Relaxed crystal structures

Zr3AlC2 (P63/mmc), relaxed in PBEsol:
{"group": "P6_3/mmc", "cell": {"a": 3.307, "c": 19.793}, "sites": [["Zr", "2a", 0, 0, 0], ["Zr", "4f", "1/3", "2/3", 0.1301], ["Al", "2b", 0, 0, 0.25], ["C", "4f", "1/3", "2/3", 0.5707]]}

MgZr4C3 (P63/mmc), relaxed in r2SCAN:
{"group": "P6_3/mmc", "cell": {"a": 3.346, "c": 26.72}, "sites": [["Zr", "4e", 0, 0, 0.1471], ["Zr", "4f", "1/3", "2/3", 0.0489], ["Mg", "2c", "1/3", "2/3", 0.25], ["C", "2a", 0, 0, 0], ["C", "4f", "1/3", "2/3", 0.6045]]}

ZrMoC2 (R-3m), relaxed in r2SCAN:
{"group": "R-3m", "cell": {"a": 3.197, "c": 31.392}, "sites": [["Zr", "6c", 0, 0, 0.3775], ["Mo", "6c", 0, 0, 0.1268], ["C", "3a", 0, 0, 0], ["C", "3b", 0, 0, 0.5], ["C", "6c", 0, 0, 0.2446]]}
